Relaxed structures from a DFT study of SiH3Cl adsorbed on Ni/Si-terminated NiSi(111)

They can include metastable forms and reference structures, such as a clean host or a free molecule. Learned potentials proposed many of the starting structures, and made any amorphous part.

A slab (ClH3Ni42Si49), relaxed in rev-vdW-DF2 with the first 51 atoms held:
95
Lattice="12.2077 0 0 -3.6401 9.4845 0 0 0 25" pbc="T T F"
Si 10.925 0.632 6
Si 5.643 3.794 6
Si 0.36 6.955 6
Ni 10.224 2.833 6.214
Ni 4.942 5.995 6.214
Ni -0.341 9.156 6.214
Si 5.426 0.475 6.349
Si 0.144 3.637 6.349
Si 7.069 6.798 6.349
Si 1.746 1.488 6.425
Si 8.671 4.65 6.425
Si 3.389 7.811 6.425
Ni 3.874 2.291 6.56
Ni -1.409 5.453 6.56
Ni 5.516 8.614 6.56
Si 8.455 1.331 6.774
Si 3.172 4.492 6.774
Si -2.11 7.654 6.774
Ni 6.365 2.25 7.511
Ni 1.083 5.412 7.511
Ni 8.008 8.573 7.511
Ni -0.119 1.743 7.78
Ni 6.806 4.905 7.78
Ni 1.523 8.066 7.78
Si 9.998 2.662 8.517
Si 4.716 5.824 8.517
Si -0.567 8.985 8.517
Ni 2.372 1.702 8.731
Ni 9.297 4.863 8.731
Ni 4.015 8.025 8.731
Si 6.102 0.357 8.942
Si 4.499 2.505 8.866
Si 0.82 3.518 8.942
Si -0.783 5.667 8.866
Si 7.745 6.68 8.942
Si 6.142 8.828 8.866
Ni 8.229 1.16 9.077
Ni 2.947 4.321 9.077
Ni -2.336 7.483 9.077
Si 0.603 0.2 9.291
Si 7.528 3.361 9.291
Si 2.246 6.522 9.291
Ni 10.721 1.119 10.028
Ni 5.438 4.28 10.028
Ni 0.156 7.441 10.028
Ni 4.236 0.612 10.296
Ni -1.046 3.773 10.296
Ni 5.879 6.934 10.296
Si 2.147 1.531 11.033
Si 9.072 4.692 11.033
Si 3.789 7.854 11.033
Ni 6.724 0.554 11.227
Ni 1.438 3.72 11.237
Ni 8.367 6.878 11.226
Si 8.861 1.34 11.416
Si 3.578 4.503 11.414
Si -1.705 7.668 11.414
Si 5.173 2.363 11.489
Si -0.111 5.534 11.477
Si 6.813 8.687 11.49
Ni 0.381 0.002 11.573
Ni 7.305 3.163 11.569
Ni 2.025 6.327 11.574
Si -0.315 2.221 11.791
Si 6.608 5.385 11.793
Si 1.325 8.548 11.795
Ni 9.757 3.138 12.548
Ni 4.485 6.299 12.541
Ni -0.8 9.46 12.546
Ni 3.292 2.61 12.857
Ni -1.996 5.78 12.851
Ni 4.928 8.936 12.86
Si 6.555 0.293 13.634
Si 1.286 3.434 13.646
Si 8.198 6.609 13.633
Ni 5.717 2.525 13.721
Ni 0.449 5.682 13.707
Ni 7.365 8.846 13.717
Si 0.931 0.041 13.934
Si 7.848 3.202 13.932
Si 2.582 6.368 13.935
Si 9.496 1.238 14.027
Ni -0.503 1.862 13.986
Si 4.216 4.405 14.03
Ni 6.424 5.026 13.985
Si -1.064 7.562 14.033
Ni 1.145 8.184 13.987
Si 4.199 0.903 14.24
Si -1.067 4.07 14.176
Si 5.842 7.23 14.239
Cl 9.518 4.375 16.947
H 9.183 1.501 17.241
H -0.705 2.287 17.372
Si 10.096 2.548 17.772
H 9.96 2.686 19.245

A slab (ClH3Ni42Si49), relaxed in rev-vdW-DF2 with the first 51 atoms held:
95
Lattice="12.2077 0 0 -3.6401 9.4845 0 0 0 25" pbc="T T F"
Si 10.925 0.632 6
Si 5.643 3.794 6
Si 0.36 6.955 6
Ni 10.224 2.833 6.214
Ni 4.942 5.995 6.214
Ni -0.341 9.156 6.214
Si 5.426 0.475 6.349
Si 0.144 3.637 6.349
Si 7.069 6.798 6.349
Si 1.746 1.488 6.425
Si 8.671 4.65 6.425
Si 3.389 7.811 6.425
Ni 3.874 2.291 6.56
Ni -1.409 5.453 6.56
Ni 5.516 8.614 6.56
Si 8.455 1.331 6.774
Si 3.172 4.492 6.774
Si -2.11 7.654 6.774
Ni 6.365 2.25 7.511
Ni 1.083 5.412 7.511
Ni 8.008 8.573 7.511
Ni -0.119 1.743 7.78
Ni 6.806 4.905 7.78
Ni 1.523 8.066 7.78
Si 9.998 2.662 8.517
Si 4.716 5.824 8.517
Si -0.567 8.985 8.517
Ni 2.372 1.702 8.731
Ni 9.297 4.863 8.731
Ni 4.015 8.025 8.731
Si 6.102 0.357 8.942
Si 4.499 2.505 8.866
Si 0.82 3.518 8.942
Si -0.783 5.667 8.866
Si 7.745 6.68 8.942
Si 6.142 8.828 8.866
Ni 8.229 1.16 9.077
Ni 2.947 4.321 9.077
Ni -2.336 7.483 9.077
Si 0.603 0.2 9.291
Si 7.528 3.361 9.291
Si 2.246 6.522 9.291
Ni 10.721 1.119 10.028
Ni 5.438 4.28 10.028
Ni 0.156 7.441 10.028
Ni 4.236 0.612 10.296
Ni -1.046 3.773 10.296
Ni 5.879 6.934 10.296
Si 2.147 1.531 11.033
Si 9.072 4.692 11.033
Si 3.789 7.854 11.033
Ni 6.723 0.555 11.227
Ni 1.44 3.716 11.228
Ni 8.366 6.878 11.226
Si 8.859 1.345 11.41
Si 3.577 4.504 11.414
Si -1.705 7.666 11.414
Si 5.171 2.365 11.491
Si -0.112 5.527 11.49
Si 6.813 8.688 11.486
Ni 0.381 0.004 11.571
Ni 7.306 3.166 11.573
Ni 2.024 6.327 11.572
Si -0.319 2.224 11.796
Si 6.607 5.386 11.796
Si 1.325 8.547 11.795
Ni 9.762 3.139 12.546
Ni 4.48 6.3 12.543
Ni -0.801 9.462 12.544
Ni 3.284 2.616 12.859
Ni -1.999 5.779 12.858
Ni 4.927 8.938 12.855
Si 6.556 0.295 13.635
Si 1.269 3.454 13.635
Si 8.195 6.619 13.634
Ni 5.717 2.53 13.719
Ni 0.436 5.691 13.718
Ni 7.363 8.853 13.71
Si 0.93 0.048 13.932
Si 7.852 3.208 13.937
Si 2.571 6.368 13.935
Si 9.49 1.242 14.02
Ni -0.506 1.868 13.991
Si 4.212 4.408 14.031
Ni 6.423 5.031 13.988
Si -1.071 7.569 14.033
Ni 1.141 8.191 13.987
Si 4.199 0.91 14.234
Si -1.085 4.075 14.233
Si 5.837 7.235 14.234
H 9.215 0.388 16.827
H 7.715 8.697 16.921
H 11.267 1.629 17.301
Si 10.555 0.336 17.481
Cl 10.274 0.002 19.505

A slab (ClH3Ni42Si49), relaxed in rev-vdW-DF2 with the first 51 atoms held:
95
Lattice="12.2077 0 0 -3.6401 9.4845 0 0 0 25" pbc="T T F"
Si 10.925 0.632 6
Si 5.643 3.794 6
Si 0.36 6.955 6
Ni 10.224 2.833 6.214
Ni 4.942 5.995 6.214
Ni -0.341 9.156 6.214
Si 5.426 0.475 6.349
Si 0.144 3.637 6.349
Si 7.069 6.798 6.349
Si 1.746 1.488 6.425
Si 8.671 4.65 6.425
Si 3.389 7.811 6.425
Ni 3.874 2.291 6.56
Ni -1.409 5.453 6.56
Ni 5.516 8.614 6.56
Si 8.455 1.331 6.774
Si 3.172 4.492 6.774
Si -2.11 7.654 6.774
Ni 6.365 2.25 7.511
Ni 1.083 5.412 7.511
Ni 8.008 8.573 7.511
Ni -0.119 1.743 7.78
Ni 6.806 4.905 7.78
Ni 1.523 8.066 7.78
Si 9.998 2.662 8.517
Si 4.716 5.824 8.517
Si -0.567 8.985 8.517
Ni 2.372 1.702 8.731
Ni 9.297 4.863 8.731
Ni 4.015 8.025 8.731
Si 6.102 0.357 8.942
Si 4.499 2.505 8.866
Si 0.82 3.518 8.942
Si -0.783 5.667 8.866
Si 7.745 6.68 8.942
Si 6.142 8.828 8.866
Ni 8.229 1.16 9.077
Ni 2.947 4.321 9.077
Ni -2.336 7.483 9.077
Si 0.603 0.2 9.291
Si 7.528 3.361 9.291
Si 2.246 6.522 9.291
Ni 10.721 1.119 10.028
Ni 5.438 4.28 10.028
Ni 0.156 7.441 10.028
Ni 4.236 0.612 10.296
Ni -1.046 3.773 10.296
Ni 5.879 6.934 10.296
Si 2.147 1.531 11.033
Si 9.072 4.692 11.033
Si 3.789 7.854 11.033
Ni 6.723 0.557 11.231
Ni 1.44 3.715 11.226
Ni 8.367 6.877 11.227
Si 8.861 1.343 11.414
Si 3.577 4.505 11.413
Si -1.703 7.664 11.419
Si 5.171 2.369 11.485
Si -0.112 5.526 11.489
Si 6.813 8.687 11.488
Ni 0.38 0.002 11.568
Ni 7.307 3.166 11.574
Ni 2.024 6.326 11.572
Si -0.318 2.224 11.794
Si 6.607 5.386 11.795
Si 1.326 8.546 11.792
Ni 9.765 3.138 12.542
Ni 4.484 6.299 12.541
Ni -0.807 9.462 12.554
Ni 3.285 2.617 12.857
Ni -1.998 5.776 12.86
Ni 4.932 8.937 12.857
Si 6.564 0.284 13.639
Si 1.274 3.453 13.638
Si 8.196 6.617 13.634
Ni 5.726 2.527 13.715
Ni 0.438 5.686 13.714
Ni 7.357 8.849 13.719
Si 0.921 0.04 13.922
Si 7.86 3.207 13.936
Si 2.573 6.354 13.934
Si 9.497 1.245 14.033
Ni -0.502 1.865 13.986
Si 4.215 4.404 14.031
Ni 6.425 5.026 13.987
Si -1.065 7.56 14.036
Ni 1.145 8.183 13.984
Si 4.215 0.907 14.202
Si -1.083 4.069 14.238
Si 5.839 7.229 14.238
H 2.574 0.954 16.174
Cl 2.094 3.65 17.116
H 0.423 1.274 17.335
Si 1.872 1.601 17.332
H 2.529 1.197 18.605

A slab (ClH3Ni42Si49), relaxed in rev-vdW-DF2 with the first 51 atoms held:
95
Lattice="12.2077 0 0 -3.6401 9.4845 0 0 0 25" pbc="T T F"
Si 10.925 0.632 6
Si 5.643 3.794 6
Si 0.36 6.955 6
Ni 10.224 2.833 6.214
Ni 4.942 5.995 6.214
Ni -0.341 9.156 6.214
Si 5.426 0.475 6.349
Si 0.144 3.637 6.349
Si 7.069 6.798 6.349
Si 1.746 1.488 6.425
Si 8.671 4.65 6.425
Si 3.389 7.811 6.425
Ni 3.874 2.291 6.56
Ni -1.409 5.453 6.56
Ni 5.516 8.614 6.56
Si 8.455 1.331 6.774
Si 3.172 4.492 6.774
Si -2.11 7.654 6.774
Ni 6.365 2.25 7.511
Ni 1.083 5.412 7.511
Ni 8.008 8.573 7.511
Ni -0.119 1.743 7.78
Ni 6.806 4.905 7.78
Ni 1.523 8.066 7.78
Si 9.998 2.662 8.517
Si 4.716 5.824 8.517
Si -0.567 8.985 8.517
Ni 2.372 1.702 8.731
Ni 9.297 4.863 8.731
Ni 4.015 8.025 8.731
Si 6.102 0.357 8.942
Si 4.499 2.505 8.866
Si 0.82 3.518 8.942
Si -0.783 5.667 8.866
Si 7.745 6.68 8.942
Si 6.142 8.828 8.866
Ni 8.229 1.16 9.077
Ni 2.947 4.321 9.077
Ni -2.336 7.483 9.077
Si 0.603 0.2 9.291
Si 7.528 3.361 9.291
Si 2.246 6.522 9.291
Ni 10.721 1.119 10.028
Ni 5.438 4.28 10.028
Ni 0.156 7.441 10.028
Ni 4.236 0.612 10.296
Ni -1.046 3.773 10.296
Ni 5.879 6.934 10.296
Si 2.147 1.531 11.033
Si 9.072 4.692 11.033
Si 3.789 7.854 11.033
Ni 6.72 0.559 11.237
Ni 1.443 3.715 11.221
Ni 8.367 6.877 11.227
Si 8.86 1.341 11.414
Si 3.578 4.506 11.414
Si -1.703 7.664 11.417
Si 5.17 2.372 11.48
Si -0.111 5.525 11.49
Si 6.816 8.687 11.489
Ni 0.381 0.003 11.572
Ni 7.308 3.166 11.574
Ni 2.023 6.326 11.573
Si -0.317 2.224 11.792
Si 6.607 5.387 11.795
Si 1.327 8.545 11.79
Ni 9.767 3.137 12.54
Ni 4.483 6.299 12.544
Ni -0.809 9.461 12.552
Ni 3.286 2.62 12.857
Ni -1.998 5.776 12.857
Ni 4.934 8.934 12.857
Si 6.568 0.274 13.647
Si 1.269 3.454 13.622
Si 8.198 6.618 13.634
Ni 5.731 2.522 13.71
Ni 0.435 5.687 13.719
Ni 7.359 8.849 13.722
Si 0.923 0.037 13.938
Si 7.865 3.206 13.935
Si 2.572 6.357 13.936
Si 9.499 1.245 14.03
Ni -0.499 1.865 13.985
Si 4.219 4.404 14.034
Ni 6.429 5.024 13.987
Si -1.071 7.561 14.036
Ni 1.141 8.182 13.983
Si 4.218 0.906 14.178
Si -1.088 4.07 14.239
Si 5.84 7.227 14.239
H 2.044 3.711 16.456
Cl 2.656 0.931 17.034
H 0.173 2.411 17.378
Si 1.628 2.695 17.461
H 2.026 3.109 18.832
